Relaxed structures: MgTiO3

In MgTiO3, a fraction x of the Ti atoms was replaced by Hf. Every composition used one cell of 10 atoms with 2 of these sites, and the atoms and the lattice relaxed.

Mg2HfTiO6 (R3), relaxed in HSE06 (our DFT code):
{"group": "R3", "cell": {"a": 5.162, "c": 13.937}, "sites": [["Hf", "3a", 0, 0, 0.2131], ["Mg", "3a", 0, 0, 0.0001], ["Mg", "3a", 0, 0, 0.5012], ["O", "9b", 0.0372, 0.6956, 0.7733], ["O", "9b", 0.0428, 0.3664, 0.2769], ["Ti", "3a", 0, 0, 0.7116]]}

Mg2HfTiO6 (R3), relaxed in PBEsol (our DFT code):
{"group": "R3", "cell": {"a": 5.166, "c": 13.925}, "sites": [["Hf", "3a", 0, 0, 0.7867], ["Mg", "3a", 0, 0, 0.0001], ["Mg", "3a", 0, 0, 0.4989], ["O", "9b", 0.0092, 0.6378, 0.5599], ["O", "9b", 0.0103, 0.3007, 0.3899], ["Ti", "3a", 0, 0, 0.288]]}

Mg2HfTiO6 (R3), relaxed in rSCAN (VASP):
{"group": "R3", "cell": {"a": 5.148, "c": 13.91}, "sites": [["Hf", "3a", 0, 0, 0.7871], ["Mg", "3a", 0, 0, 0.4983], ["Mg", "3a", 0, 0, 0.9994], ["O", "9b", 0.0088, 0.3012, 0.3902], ["O", "9b", 0.0111, 0.6411, 0.5597], ["Ti", "3a", 0, 0, 0.2886]]}

Mg2HfTiO6 (R3), relaxed in HISS (our DFT code):
{"group": "R3", "cell": {"a": 5.147, "c": 13.878}, "sites": [["Hf", "3a", 0, 0, 0.7873], ["Mg", "3a", 0, 0, 0.4994], ["Mg", "3a", 0, 0, 0.9999], ["O", "9b", 0.0082, 0.6373, 0.5598], ["O", "9b", 0.0099, 0.2997, 0.3894], ["Ti", "3a", 0, 0, 0.2891]]}

MgHfO3 (R3c), relaxed in HSE06 (our DFT code):
{"group": "R3c", "cell": {"a": 5.265, "c": 14.211}, "sites": [["Hf", "6a", 0, 0, 0.2114], ["Mg", "6a", 0, 0, 0.0009], ["O", "18b", 0.035, 0.3617, 0.2754]]}

MgHfO3 (R3c), relaxed in rSCAN (VASP):
{"group": "R3c", "cell": {"a": 5.237, "c": 14.14}, "sites": [["Hf", "6a", 0, 0, 0.2886], ["Mg", "6a", 0, 0, 0.4989], ["O", "18b", 0.0067, 0.3052, 0.3914]]}

MgHfO3 (R3c), relaxed in HISS (our DFT code):
{"group": "R3c", "cell": {"a": 5.252, "c": 14.167}, "sites": [["Hf", "6a", 0, 0, 0.2112], ["Mg", "6a", 0, 0, 0.0007], ["O", "18b", 0.0352, 0.3619, 0.2755]]}
